Relaxed structures from a DFT study of Pd on Ru's site at the prismatic ⟨a⟩ edge dislocation in Ru (P63/mmc)

They can include metastable forms and reference structures, such as a clean host or a free molecule. Learned potentials proposed many of the starting structures, and made any amorphous part.

The defect in the dipole's cell (PdRu647), relaxed in PBEsol with the first 430 atoms held:
648
Lattice="36.5623 0 0 1.2785 27.9945 0 0 0 8.4954" pbc="T T T"
Ru 24.765 1.202 0.001
Ru 27.54 1.221 0.001
Ru 21.99 1.262 0.001
Ru 30.333 1.317 0.001
Ru 19.19 1.385 0.001
Ru 33.139 1.44 0.001
Ru 16.396 1.511 0.001
Ru 13.59 1.647 0.001
Ru 35.95 1.571 0.001
Ru 10.767 1.772 0.001
Ru 26.142 3.534 0.001
Ru 20.654 3.629 0.001
Ru 23.401 3.554 0.001
Ru 28.887 3.576 0.001
Ru 17.89 3.741 0.001
Ru 31.65 3.666 0.001
Ru 34.426 3.784 0.001
Ru 0.657 3.914 0.001
Ru 15.121 3.865 0.001
Ru 12.313 3.998 0.001
Ru 3.474 4.056 0.001
Ru 9.509 4.143 0.001
Ru 6.395 4.243 0.001
Ru 22.066 5.915 0.001
Ru 24.777 5.869 0.001
Ru 27.488 5.876 0.001
Ru 30.207 5.932 0.001
Ru 19.352 6 0.001
Ru 32.933 6.026 0.001
Ru 16.627 6.112 0.001
Ru 35.669 6.143 0.001
Ru 13.882 6.231 0.001
Ru 1.887 6.271 0.001
Ru 4.671 6.44 0
Ru 8.126 6.424 0.002
Ru 11.076 6.373 0.001
Ru 23.445 8.224 0.001
Ru 26.122 8.202 0.002
Ru 28.802 8.229 0.001
Ru 20.774 8.295 0.001
Ru 31.477 8.304 0.001
Ru 18.115 8.397 0.001
Ru 34.137 8.417 0.001
Ru 15.479 8.521 0.001
Ru 36.764 8.554 0.001
Ru 2.775 8.739 0.001
Ru 12.884 8.674 0.001
Ru 5.314 8.927 0
Ru 10.343 8.872 0.001
Ru 7.816 8.973 0
Ru 24.787 10.545 0.002
Ru 27.44 10.544 0.001
Ru 22.142 10.601 0.001
Ru 30.089 10.6 0.002
Ru 19.509 10.702 0.001
Ru 32.725 10.705 0.001
Ru 16.89 10.828 0.001
Ru 35.343 10.842 0.001
Ru 1.378 11.002 0.001
Ru 14.286 10.968 0.001
Ru 11.699 11.111 0
Ru 23.478 12.915 0.002
Ru 26.106 12.871 0.002
Ru 28.738 12.902 0.002
Ru 20.863 13.015 0.002
Ru 31.356 13.002 0.001
Ru 18.256 13.143 0.001
Ru 33.964 13.14 0.001
Ru 15.657 13.281 0.001
Ru 24.801 15.219 0.002
Ru 27.408 15.195 0.002
Ru 22.201 15.318 0.001
Ru 30.01 15.296 0.002
Ru 32.605 15.429 0.001
Ru 19.609 15.453 0.001
Ru 17.01 15.596 0.001
Ru 26.113 17.502 0.002
Ru 23.556 17.621 0.002
Ru 28.656 17.57 0.002
Ru 31.23 17.734 0.002
Ru 20.979 17.776 0.001
Ru 18.384 17.911 0.001
Ru 24.909 19.923 0.001
Ru 22.401 20.035 0.002
Ru 27.337 19.977 0.003
Ru 29.827 19.96 0.001
Ru 19.825 20.2 0.001
Ru 32.367 20.16 0.001
Ru 17.189 20.329 0.001
Ru 24.338 22.386 0.001
Ru 27.632 22.355 0.001
Ru 30.596 22.431 0.001
Ru 21.509 22.469 0.001
Ru 18.721 22.591 0.001
Ru 26.011 24.479 0.002
Ru 28.972 24.601 0.001
Ru 23.066 24.681 0.001
Ru 20.261 24.809 0.001
Ru 31.834 24.757 0.001
Ru 17.467 24.945 0.001
Ru 24.633 26.893 0.001
Ru 27.444 26.863 0.001
Ru 21.782 27.03 0.001
Ru 30.282 26.962 0.001
Ru 33.114 27.098 0.001
Ru 18.981 27.157 0.001
Ru 16.175 27.292 0.001
Ru 26.152 0.435 2.125
Ru 23.372 0.461 2.125
Ru 28.958 0.516 2.125
Ru 20.559 0.578 2.125
Ru 31.766 0.639 2.125
Ru 17.763 0.703 2.125
Ru 14.957 0.839 2.125
Ru 34.579 0.771 2.125
Ru 12.157 0.965 2.125
Ru 22.014 2.82 2.125
Ru 24.768 2.768 2.125
Ru 27.522 2.782 2.125
Ru 19.245 2.928 2.125
Ru 30.288 2.863 2.125
Ru 16.472 3.05 2.125
Ru 33.07 2.978 2.125
Ru 35.86 3.106 2.125
Ru 2.108 3.243 2.125
Ru 13.678 3.187 2.125
Ru 10.872 3.315 2.124
Ru 4.968 3.399 2.125
Ru 7.934 3.515 2.124
Ru 23.413 5.112 2.125
Ru 26.134 5.093 2.125
Ru 28.861 5.13 2.125
Ru 20.689 5.183 2.125
Ru 31.595 5.213 2.125
Ru 17.957 5.288 2.125
Ru 34.339 5.323 2.125
Ru 0.541 5.446 2.125
Ru 15.217 5.404 2.125
Ru 12.43 5.527 2.125
Ru 3.346 5.568 2.125
Ru 6.318 5.638 2.125
Ru 9.603 5.611 2.124
Ru 24.779 7.427 2.125
Ru 27.469 7.432 2.125
Ru 22.092 7.472 2.125
Ru 30.161 7.484 2.125
Ru 19.414 7.556 2.125
Ru 32.845 7.577 2.125
Ru 16.748 7.666 2.125
Ru 35.508 7.695 2.125
Ru 1.57 7.84 2.125
Ru 14.112 7.795 2.125
Ru 4.108 8.04 2.125
Ru 6.596 8.019 2.122
Ru 11.534 7.96 2.124
Ru 9.025 8.075 2.125
Ru 23.453 9.779 2.125
Ru 26.115 9.755 2.125
Ru 28.778 9.782 2.125
Ru 20.803 9.855 2.125
Ru 31.433 9.858 2.125
Ru 18.169 9.961 2.125
Ru 34.069 9.974 2.125
Ru 15.552 10.085 2.125
Ru 36.681 10.11 2.125
Ru 12.957 10.219 2.124
Ru 2.706 10.267 2.124
Ru 10.38 10.374 2.124
Ru 24.786 12.099 2.125
Ru 27.429 12.095 2.126
Ru 22.152 12.162 2.125
Ru 30.068 12.155 2.125
Ru 19.533 12.269 2.125
Ru 32.691 12.267 2.125
Ru 16.926 12.399 2.125
Ru 35.298 12.409 2.125
Ru 14.328 12.541 2.125
Ru 26.103 14.41 2.126
Ru 28.726 14.444 2.126
Ru 23.483 14.462 2.125
Ru 20.877 14.573 2.125
Ru 31.336 14.554 2.125
Ru 18.28 14.714 2.125
Ru 33.936 14.703 2.125
Ru 15.679 14.852 2.125
Ru 27.396 16.73 2.126
Ru 24.816 16.764 2.125
Ru 29.973 16.85 2.126
Ru 22.238 16.884 2.125
Ru 19.65 17.027 2.125
Ru 32.559 16.998 2.125
Ru 17.046 17.167 2.125
Ru 26.119 19.024 2.126
Ru 23.592 19.123 2.125
Ru 28.622 19.073 2.126
Ru 21.052 19.321 2.125
Ru 31.161 19.262 2.125
Ru 18.457 19.474 2.125
Ru 22.864 21.622 2.125
Ru 25.816 21.575 2.124
Ru 29.276 21.558 2.126
Ru 32.054 21.729 2.125
Ru 20.056 21.765 2.125
Ru 17.312 21.883 2.125
Ru 27.551 23.753 2.124
Ru 24.431 23.853 2.125
Ru 30.466 23.945 2.125
Ru 21.627 23.997 2.125
Ru 18.818 24.131 2.125
Ru 26.044 26.086 2.125
Ru 23.173 26.223 2.125
Ru 28.871 26.155 2.125
Ru 20.35 26.348 2.125
Ru 31.738 26.294 2.125
Ru 17.544 26.485 2.125
Ru 24.765 1.202 4.249
Ru 27.54 1.221 4.249
Ru 21.99 1.262 4.249
Ru 30.333 1.317 4.249
Ru 19.19 1.385 4.249
Ru 33.139 1.44 4.249
Ru 16.396 1.511 4.249
Ru 13.59 1.647 4.249
Ru 35.95 1.571 4.249
Ru 10.767 1.772 4.249
Ru 26.142 3.534 4.249
Ru 20.654 3.629 4.249
Ru 23.401 3.554 4.249
Ru 28.887 3.576 4.249
Ru 17.89 3.741 4.249
Ru 31.65 3.666 4.249
Ru 34.426 3.784 4.249
Ru 0.657 3.914 4.249
Ru 15.121 3.864 4.249
Ru 12.313 3.998 4.249
Ru 3.474 4.056 4.248
Ru 9.509 4.143 4.249
Ru 6.395 4.243 4.249
Ru 22.066 5.915 4.249
Ru 24.777 5.869 4.249
Ru 27.488 5.876 4.249
Ru 30.207 5.932 4.249
Ru 19.352 6 4.249
Ru 32.933 6.026 4.249
Ru 16.627 6.112 4.249
Ru 35.669 6.143 4.249
Ru 13.882 6.231 4.248
Ru 1.887 6.271 4.248
Ru 4.671 6.439 4.248
Ru 8.126 6.424 4.25
Ru 11.076 6.373 4.249
Ru 23.445 8.224 4.249
Ru 26.122 8.202 4.249
Ru 28.802 8.229 4.249
Ru 20.774 8.295 4.249
Ru 31.477 8.304 4.249
Ru 18.115 8.397 4.249
Ru 34.137 8.417 4.249
Ru 15.479 8.521 4.249
Ru 36.764 8.554 4.249
Ru 2.775 8.739 4.248
Ru 12.884 8.674 4.248
Ru 5.314 8.927 4.248
Ru 10.343 8.872 4.249
Ru 7.816 8.973 4.247
Ru 24.787 10.545 4.249
Ru 27.44 10.544 4.249
Ru 22.142 10.601 4.249
Ru 30.089 10.6 4.249
Ru 19.509 10.702 4.249
Ru 32.725 10.705 4.249
Ru 16.89 10.828 4.249
Ru 35.343 10.842 4.249
Ru 1.378 11.002 4.248
Ru 14.286 10.968 4.249
Ru 11.699 11.111 4.248
Ru 23.478 12.915 4.249
Ru 26.106 12.871 4.249
Ru 28.738 12.902 4.249
Ru 20.863 13.015 4.249
Ru 31.356 13.002 4.249
Ru 18.256 13.143 4.249
Ru 33.964 13.14 4.249
Ru 15.657 13.281 4.249
Ru 24.801 15.219 4.25
Ru 27.408 15.195 4.249
Ru 22.201 15.318 4.249
Ru 30.01 15.296 4.249
Ru 32.605 15.429 4.249
Ru 19.609 15.453 4.249
Ru 17.01 15.596 4.249
Ru 26.113 17.502 4.25
Ru 23.556 17.621 4.249
Ru 28.656 17.57 4.25
Ru 31.23 17.734 4.249
Ru 20.979 17.776 4.249
Ru 18.384 17.911 4.249
Ru 24.909 19.923 4.249
Ru 22.401 20.035 4.249
Ru 29.827 19.96 4.249
Ru 19.825 20.2 4.249
Ru 32.367 20.16 4.249
Ru 17.189 20.329 4.249
Ru 24.338 22.386 4.249
Ru 27.632 22.355 4.248
Ru 30.596 22.431 4.249
Ru 21.509 22.469 4.249
Ru 18.721 22.591 4.249
Ru 26.011 24.479 4.25
Ru 28.972 24.601 4.249
Ru 23.066 24.681 4.249
Ru 20.261 24.809 4.249
Ru 31.834 24.757 4.249
Ru 17.467 24.945 4.249
Ru 24.633 26.893 4.249
Ru 27.444 26.863 4.249
Ru 21.782 27.03 4.249
Ru 30.282 26.962 4.249
Ru 33.114 27.098 4.249
Ru 18.981 27.157 4.249
Ru 16.175 27.292 4.249
Ru 27.337 19.977 4.251
Ru 26.152 0.435 6.373
Ru 23.372 0.461 6.373
Ru 28.958 0.516 6.373
Ru 20.559 0.578 6.373
Ru 31.766 0.639 6.373
Ru 17.763 0.703 6.373
Ru 14.957 0.839 6.372
Ru 34.579 0.771 6.373
Ru 12.157 0.965 6.373
Ru 22.014 2.82 6.373
Ru 24.768 2.768 6.373
Ru 27.522 2.782 6.373
Ru 19.245 2.928 6.373
Ru 30.288 2.863 6.373
Ru 16.472 3.05 6.373
Ru 33.07 2.978 6.373
Ru 35.86 3.106 6.372
Ru 2.108 3.243 6.372
Ru 13.678 3.187 6.373
Ru 10.872 3.315 6.372
Ru 4.968 3.399 6.372
Ru 7.934 3.515 6.372
Ru 23.413 5.112 6.373
Ru 26.134 5.093 6.373
Ru 28.861 5.13 6.373
Ru 20.689 5.183 6.373
Ru 31.595 5.213 6.373
Ru 17.957 5.288 6.373
Ru 34.339 5.323 6.372
Ru 0.541 5.446 6.372
Ru 15.217 5.404 6.373
Ru 12.43 5.527 6.373
Ru 3.346 5.568 6.373
Ru 6.318 5.638 6.373
Ru 9.602 5.611 6.372
Ru 24.779 7.427 6.373
Ru 27.469 7.432 6.373
Ru 22.092 7.472 6.373
Ru 30.161 7.484 6.373
Ru 19.414 7.556 6.373
Ru 32.845 7.577 6.372
Ru 16.748 7.666 6.373
Ru 35.508 7.695 6.373
Ru 1.57 7.84 6.373
Ru 14.112 7.795 6.372
Ru 4.108 8.04 6.372
Ru 6.596 8.019 6.37
Ru 11.534 7.96 6.372
Ru 9.025 8.075 6.372
Ru 23.453 9.779 6.373
Ru 26.115 9.755 6.373
Ru 28.778 9.782 6.373
Ru 20.803 9.855 6.373
Ru 31.433 9.858 6.373
Ru 18.169 9.961 6.373
Ru 34.069 9.974 6.373
Ru 15.552 10.085 6.372
Ru 36.681 10.11 6.372
Ru 12.957 10.219 6.372
Ru 2.706 10.267 6.372
Ru 10.38 10.374 6.372
Ru 24.786 12.099 6.373
Ru 27.429 12.095 6.373
Ru 22.152 12.162 6.373
Ru 30.068 12.155 6.373
Ru 19.533 12.269 6.373
Ru 32.691 12.267 6.373
Ru 16.926 12.399 6.372
Ru 35.298 12.409 6.372
Ru 14.328 12.541 6.372
Ru 26.103 14.41 6.373
Ru 28.726 14.444 6.373
Ru 23.483 14.462 6.373
Ru 20.877 14.573 6.373
Ru 31.336 14.554 6.373
Ru 18.28 14.714 6.372
Ru 33.936 14.703 6.373
Ru 15.679 14.852 6.372
Ru 27.396 16.73 6.373
Ru 24.816 16.764 6.373
Ru 29.973 16.85 6.373
Ru 22.238 16.884 6.373
Ru 19.65 17.027 6.373
Ru 32.559 16.998 6.373
Ru 17.046 17.167 6.372
Ru 26.119 19.024 6.374
Ru 23.592 19.123 6.373
Ru 28.622 19.073 6.373
Ru 21.052 19.321 6.373
Ru 31.161 19.262 6.373
Ru 18.457 19.474 6.373
Ru 22.864 21.622 6.372
Ru 25.816 21.575 6.371
Ru 29.276 21.558 6.373
Ru 32.054 21.729 6.372
Ru 20.056 21.765 6.373
Ru 17.312 21.883 6.372
Ru 27.551 23.753 6.372
Ru 24.431 23.853 6.372
Ru 30.466 23.945 6.373
Ru 21.627 23.997 6.372
Ru 18.818 24.131 6.372
Ru 26.044 26.086 6.373
Ru 23.173 26.223 6.373
Ru 28.871 26.155 6.373
Ru 20.35 26.348 6.372
Ru 31.738 26.294 6.373
Ru 17.544 26.485 6.372
Ru 2.203 1.706 0.001
Ru 5.069 1.844 0.001
Ru 7.898 1.91 0.001
Ru 3.964 11.149 0
Ru 9.12 11.231 0.001
Ru 6.541 11.267 0
Ru 36.562 13.296 0.001
Ru 2.599 13.443 0.001
Ru 13.06 13.422 0.001
Ru 10.454 13.532 0.001
Ru 5.21 13.552 0.001
Ru 7.835 13.585 0.001
Ru 35.2 15.59 0.001
Ru 1.245 15.729 0.001
Ru 14.404 15.725 0.001
Ru 3.867 15.841 0.002
Ru 11.785 15.831 0.001
Ru 6.507 15.901 0.001
Ru 9.152 15.895 0.001
Ru 33.816 17.889 0.001
Ru 15.768 18.033 0.001
Ru 36.428 18.024 0.002
Ru 2.5 18.137 0.002
Ru 13.135 18.14 0.001
Ru 5.154 18.21 0.002
Ru 7.826 18.236 0.002
Ru 10.487 18.214 0.002
Ru 34.99 20.303 0.002
Ru 1.09 20.421 0.002
Ru 14.526 20.438 0.001
Ru 3.77 20.51 0.002
Ru 11.846 20.523 0.002
Ru 6.467 20.565 0.002
Ru 9.164 20.566 0.002
Ru 33.399 22.553 0.002
Ru 15.981 22.707 0.001
Ru 36.16 22.676 0.002
Ru 2.344 22.785 0.002
Ru 13.251 22.812 0.002
Ru 5.075 22.874 0.002
Ru 7.805 22.91 0.002
Ru 10.524 22.883 0.002
Ru 34.642 24.894 0.002
Ru 37.43 25.022 0.002
Ru 3.65 25.137 0.002
Ru 14.694 25.067 0.001
Ru 6.416 25.219 0.002
Ru 9.171 25.229 0.002
Ru 11.926 25.176 0.002
Ru 35.924 27.228 0.002
Ru 2.172 27.361 0.002
Ru 13.379 27.417 0.001
Ru 4.98 27.484 0.002
Ru 10.569 27.535 0.001
Ru 7.788 27.563 0.002
Ru 0.827 0.903 2.125
Ru 3.658 1.038 2.125
Ru 6.497 1.135 2.125
Ru 9.308 1.103 2.125
Ru 5.28 10.429 2.124
Ru 7.822 10.495 2.124
Ru 1.33 12.57 2.125
Ru 3.926 12.703 2.125
Ru 11.736 12.677 2.124
Ru 6.529 12.802 2.125
Ru 9.136 12.776 2.125
Ru 36.534 14.858 2.125
Ru 2.58 14.995 2.126
Ru 13.073 14.979 2.124
Ru 5.198 15.094 2.123
Ru 7.83 15.124 2.124
Ru 10.457 15.079 2.126
Ru 35.155 17.157 2.125
Ru 1.208 17.291 2.126
Ru 14.429 17.293 2.125
Ru 3.845 17.395 2.124
Ru 9.151 17.447 2.123
Ru 11.798 17.392 2.126
Ru 6.496 17.452 2.124
Ru 33.734 19.444 2.125
Ru 15.823 19.597 2.125
Ru 36.361 19.583 2.127
Ru 2.456 19.693 2.124
Ru 13.163 19.7 2.126
Ru 5.128 19.763 2.099
Ru 7.821 19.789 2.098
Ru 10.495 19.77 2.124
Ru 34.832 21.855 2.126
Ru 1.005 21.972 2.124
Ru 14.586 21.994 2.126
Ru 3.73 22.065 2.124
Ru 6.449 22.131 2.099
Ru 9.16 22.125 2.124
Ru 11.872 22.081 2.124
Ru 33.283 24.086 2.125
Ru 36.075 24.215 2.126
Ru 2.288 24.332 2.125
Ru 16.049 24.254 2.125
Ru 5.049 24.425 2.124
Ru 10.538 24.442 2.125
Ru 13.285 24.366 2.125
Ru 7.798 24.467 2.124
Ru 34.552 26.428 2.125
Ru 14.749 26.61 2.125
Ru 37.363 26.559 2.126
Ru 3.605 26.682 2.127
Ru 11.949 26.733 2.126
Ru 6.399 26.78 2.126
Ru 9.175 26.794 2.127
Ru 2.203 1.706 4.249
Ru 5.069 1.844 4.249
Ru 7.897 1.909 4.249
Ru 3.964 11.149 4.248
Ru 9.12 11.231 4.248
Ru 6.54 11.268 4.248
Ru 36.562 13.297 4.249
Ru 2.598 13.441 4.249
Ru 13.059 13.422 4.248
Ru 10.455 13.53 4.249
Ru 5.209 13.554 4.248
Ru 7.835 13.587 4.248
Ru 35.2 15.59 4.249
Ru 1.245 15.73 4.249
Ru 14.403 15.726 4.249
Ru 11.785 15.831 4.249
Ru 3.872 15.852 4.249
Ru 6.507 15.898 4.249
Ru 9.147 15.905 4.249
Ru 33.817 17.889 4.249
Ru 15.768 18.034 4.249
Ru 36.428 18.023 4.249
Ru 2.501 18.138 4.25
Ru 13.135 18.139 4.249
Ru 5.147 18.199 4.25
Ru 7.833 18.226 4.249
Ru 10.486 18.215 4.249
Ru 34.988 20.304 4.249
Ru 1.101 20.422 4.25
Ru 14.528 20.438 4.249
Ru 11.835 20.523 4.249
Pd 6.468 20.567 4.25
Ru 9.176 20.563 4.25
Ru 33.399 22.553 4.249
Ru 15.981 22.707 4.249
Ru 36.161 22.675 4.25
Ru 13.25 22.811 4.249
Ru 10.526 22.884 4.25
Ru 34.643 24.893 4.249
Ru 37.43 25.021 4.25
Ru 3.657 25.129 4.25
Ru 14.693 25.066 4.249
Ru 6.416 25.216 4.25
Ru 9.164 25.221 4.25
Ru 11.925 25.175 4.249
Ru 35.924 27.228 4.249
Ru 2.17 27.362 4.25
Ru 13.379 27.417 4.249
Ru 4.981 27.484 4.25
Ru 10.571 27.536 4.249
Ru 7.787 27.563 4.249
Ru 3.757 20.508 4.25
Ru 2.341 22.787 4.25
Ru 5.068 22.885 4.25
Ru 7.811 22.922 4.25
Ru 0.827 0.903 6.373
Ru 3.658 1.038 6.373
Ru 6.497 1.135 6.373
Ru 9.308 1.103 6.373
Ru 5.28 10.429 6.371
Ru 7.823 10.494 6.372
Ru 1.33 12.569 6.373
Ru 3.926 12.703 6.372
Ru 11.736 12.677 6.372
Ru 6.529 12.802 6.372
Ru 9.136 12.776 6.371
Ru 36.534 14.858 6.373
Ru 2.58 14.995 6.372
Ru 13.073 14.979 6.372
Ru 5.198 15.094 6.374
Ru 7.83 15.124 6.374
Ru 10.457 15.079 6.371
Ru 35.155 17.156 6.373
Ru 1.208 17.291 6.373
Ru 14.429 17.293 6.373
Ru 3.845 17.395 6.375
Ru 9.151 17.447 6.374
Ru 11.798 17.392 6.372
Ru 6.496 17.451 6.375
Ru 33.734 19.445 6.373
Ru 15.823 19.597 6.373
Ru 36.361 19.582 6.372
Ru 2.457 19.692 6.376
Ru 13.163 19.7 6.372
Ru 5.128 19.762 6.401
Ru 7.822 19.788 6.401
Ru 10.496 19.77 6.376
Ru 34.832 21.855 6.372
Ru 1.005 21.973 6.375
Ru 14.586 21.994 6.372
Ru 3.73 22.064 6.376
Ru 6.449 22.129 6.401
Ru 9.16 22.125 6.376
Ru 11.872 22.08 6.374
Ru 33.283 24.086 6.373
Ru 36.075 24.215 6.373
Ru 2.288 24.332 6.375
Ru 16.049 24.254 6.373
Ru 5.049 24.425 6.376
Ru 10.538 24.442 6.375
Ru 13.285 24.366 6.373
Ru 7.798 24.466 6.376
Ru 34.553 26.428 6.373
Ru 14.749 26.61 6.372
Ru 37.363 26.559 6.372
Ru 3.605 26.682 6.372
Ru 11.95 26.733 6.372
Ru 6.399 26.78 6.373
Ru 9.175 26.794 6.372

The defect in the perfect supercell (PdRu255), relaxed in PBEsol with the first 38 atoms held:
256
Lattice="21.528 0 0 10.764 18.6438 0 0 0 8.4954" pbc="T T T"
Ru 10.762 1.553 0
Ru 10.762 6.214 0
Ru 9.417 8.544 0
Ru 12.108 8.544 0
Ru 16.144 10.874 0
Ru 26.908 10.874 0
Ru 20.181 13.205 0
Ru 22.872 13.205 0
Ru 21.526 15.535 0
Ru 10.766 3.108 2.124
Ru 10.766 7.769 2.124
Ru 6.729 10.1 2.124
Ru 14.802 10.1 2.124
Ru 18.839 12.43 2.124
Ru 21.53 12.43 2.124
Ru 24.221 12.43 2.124
Ru 20.184 14.761 2.124
Ru 22.875 14.761 2.124
Ru 21.53 17.091 2.124
Ru 10.762 1.553 4.248
Ru 10.762 6.214 4.248
Ru 9.417 8.544 4.248
Ru 12.108 8.544 4.248
Ru 16.144 10.874 4.248
Ru 26.908 10.874 4.248
Ru 20.181 13.205 4.248
Ru 22.872 13.205 4.248
Ru 21.526 15.535 4.248
Ru 10.766 3.108 6.372
Ru 10.766 7.769 6.372
Ru 6.729 10.1 6.372
Ru 14.802 10.1 6.372
Ru 18.839 12.43 6.372
Ru 21.53 12.43 6.372
Ru 24.221 12.43 6.372
Ru 20.184 14.761 6.372
Ru 22.875 14.761 6.372
Ru 21.53 17.091 6.372
Ru 2.708 1.549 0.002
Ru 18.814 1.549 0.004
Ru 5.37 1.552 0.001
Ru 8.075 1.553 0.001
Ru 13.449 1.552 0.002
Ru 16.153 1.552 0.003
Pd 21.526 1.553 0.003
Ru 4.035 3.884 0.001
Ru 6.726 3.882 0.001
Ru 9.415 3.883 0.001
Ru 12.108 3.883 0.001
Ru 14.797 3.882 0.002
Ru 17.487 3.883 0.003
Ru 20.174 3.9 0.002
Ru 22.876 3.902 0.002
Ru 5.38 6.215 0.001
Ru 8.071 6.213 0.001
Ru 13.453 6.213 0.001
Ru 16.144 6.214 0.002
Ru 18.839 6.205 0.002
Ru 21.525 6.216 0.002
Ru 24.211 6.205 0.001
Ru 6.725 8.543 0.001
Ru 14.799 8.543 0.001
Ru 17.488 8.546 0.001
Ru 20.18 8.545 0.001
Ru 22.871 8.545 0.001
Ru 25.564 8.547 0.001
Ru 8.072 10.875 0.001
Ru 10.762 10.875 0.001
Ru 13.453 10.875 0.001
Ru 18.835 10.874 0.001
Ru 21.526 10.874 0.001
Ru 24.217 10.874 0.001
Ru 9.415 13.205 0.001
Ru 12.109 13.205 0.001
Ru 14.8 13.202 0.001
Ru 17.489 13.205 0.001
Ru 25.563 13.205 0.001
Ru 28.252 13.201 0.002
Ru 10.762 15.534 0.002
Ru 13.448 15.544 0.002
Ru 16.145 15.535 0.001
Ru 18.834 15.535 0.001
Ru 24.217 15.535 0.001
Ru 26.907 15.534 0.002
Ru 29.604 15.543 0.002
Ru 12.119 17.853 0.002
Ru 14.8 17.865 0.002
Ru 17.49 17.866 0.001
Ru 20.18 17.866 0.001
Ru 22.872 17.866 0.001
Ru 25.561 17.865 0.002
Ru 28.251 17.864 0.002
Ru 30.931 17.851 0.003
Ru 4.042 0.777 2.127
Ru 6.729 0.779 2.124
Ru 9.421 0.777 2.125
Ru 12.11 0.778 2.125
Ru 14.802 0.779 2.124
Ru 17.489 0.777 2.129
Ru 2.693 3.109 2.127
Ru 5.384 3.109 2.127
Ru 8.075 3.108 2.124
Ru 13.457 3.108 2.125
Ru 16.147 3.109 2.127
Ru 18.838 3.109 2.13
Ru 4.039 5.439 2.127
Ru 6.729 5.439 2.125
Ru 9.421 5.439 2.124
Ru 12.111 5.439 2.124
Ru 14.802 5.439 2.125
Ru 17.492 5.439 2.127
Ru 20.182 5.441 2.129
Ru 22.876 5.443 2.127
Ru 5.384 7.77 2.124
Ru 8.075 7.769 2.124
Ru 13.457 7.769 2.124
Ru 16.148 7.77 2.125
Ru 18.837 7.769 2.124
Ru 21.53 7.773 2.125
Ru 24.222 7.769 2.124
Ru 9.421 10.1 2.124
Ru 12.112 10.1 2.124
Ru 17.493 10.1 2.125
Ru 20.184 10.1 2.125
Ru 22.876 10.1 2.125
Ru 25.567 10.101 2.125
Ru 8.075 12.43 2.124
Ru 10.766 12.43 2.125
Ru 13.457 12.43 2.125
Ru 16.148 12.43 2.125
Ru 26.911 12.429 2.125
Ru 9.421 14.76 2.127
Ru 12.111 14.76 2.127
Ru 14.802 14.76 2.124
Ru 17.493 14.76 2.125
Ru 25.566 14.76 2.125
Ru 28.258 14.759 2.124
Ru 10.766 17.091 2.13
Ru 13.458 17.088 2.128
Ru 16.151 17.089 2.125
Ru 18.839 17.091 2.125
Ru 24.22 17.091 2.125
Ru 26.908 17.089 2.126
Ru 29.6 17.088 2.128
Ru 1.356 0.773 2.154
Ru 20.175 0.773 2.155
Ru 21.53 3.118 2.154
Ru 18.828 1.55 4.25
Ru 5.381 1.553 4.249
Ru 8.073 1.552 4.249
Ru 13.45 1.552 4.249
Ru 4.034 3.883 4.249
Ru 6.727 3.883 4.249
Ru 9.416 3.883 4.248
Ru 12.107 3.883 4.248
Ru 14.796 3.883 4.249
Ru 5.381 6.215 4.249
Ru 8.071 6.214 4.248
Ru 13.453 6.213 4.249
Ru 16.142 6.215 4.249
Ru 21.526 6.218 4.249
Ru 24.217 6.214 4.249
Ru 6.726 8.544 4.248
Ru 14.798 8.544 4.248
Ru 17.488 8.546 4.249
Ru 20.18 8.545 4.249
Ru 22.872 8.545 4.249
Ru 25.564 8.546 4.249
Ru 8.071 10.874 4.248
Ru 10.762 10.874 4.248
Ru 13.453 10.874 4.248
Ru 18.835 10.875 4.248
Ru 21.526 10.874 4.248
Ru 24.217 10.874 4.248
Ru 9.416 13.203 4.249
Ru 12.108 13.203 4.249
Ru 14.799 13.203 4.249
Ru 17.49 13.204 4.248
Ru 25.562 13.204 4.248
Ru 28.252 13.203 4.249
Ru 10.762 15.536 4.25
Ru 13.454 15.534 4.25
Ru 16.145 15.534 4.249
Ru 18.835 15.535 4.248
Ru 24.217 15.535 4.248
Ru 26.907 15.533 4.249
Ru 29.598 15.534 4.25
Ru 14.802 17.864 4.249
Ru 17.491 17.866 4.249
Ru 20.18 17.866 4.248
Ru 22.871 17.866 4.248
Ru 25.56 17.866 4.249
Ru 28.249 17.863 4.25
Ru 2.695 1.551 4.25
Ru 16.142 1.552 4.25
Ru 21.526 1.553 4.251
Ru 17.489 3.882 4.25
Ru 20.179 3.889 4.25
Ru 22.872 3.89 4.251
Ru 18.834 6.215 4.25
Ru 12.113 17.862 4.25
Ru 30.938 17.861 4.25
Ru 1.356 0.773 6.346
Ru 20.175 0.773 6.348
Ru 21.53 3.118 6.346
Ru 4.042 0.777 6.371
Ru 6.73 0.779 6.374
Ru 9.421 0.778 6.372
Ru 12.11 0.777 6.372
Ru 14.802 0.779 6.375
Ru 17.49 0.777 6.372
Ru 2.693 3.109 6.372
Ru 5.384 3.109 6.372
Ru 8.075 3.108 6.373
Ru 13.456 3.108 6.373
Ru 16.147 3.109 6.372
Ru 18.838 3.108 6.373
Ru 4.039 5.439 6.372
Ru 6.73 5.439 6.372
Ru 9.421 5.439 6.372
Ru 12.111 5.439 6.372
Ru 14.802 5.439 6.373
Ru 17.492 5.439 6.372
Ru 20.183 5.442 6.372
Ru 22.876 5.444 6.371
Ru 5.384 7.77 6.373
Ru 8.075 7.77 6.372
Ru 13.457 7.769 6.372
Ru 16.148 7.769 6.373
Ru 18.837 7.769 6.374
Ru 21.53 7.773 6.373
Ru 24.222 7.769 6.374
Ru 9.421 10.1 6.372
Ru 12.111 10.1 6.372
Ru 17.493 10.1 6.372
Ru 20.184 10.1 6.372
Ru 22.876 10.1 6.372
Ru 25.567 10.101 6.372
Ru 8.075 12.43 6.373
Ru 10.766 12.43 6.373
Ru 13.457 12.43 6.373
Ru 16.148 12.43 6.372
Ru 26.911 12.429 6.372
Ru 9.421 14.76 6.372
Ru 12.111 14.76 6.372
Ru 14.802 14.76 6.374
Ru 17.493 14.76 6.372
Ru 25.566 14.76 6.372
Ru 28.258 14.76 6.375
Ru 10.765 17.091 6.372
Ru 13.459 17.089 6.372
Ru 16.151 17.09 6.373
Ru 18.839 17.091 6.372
Ru 24.22 17.091 6.372
Ru 26.908 17.089 6.374
Ru 29.6 17.088 6.372
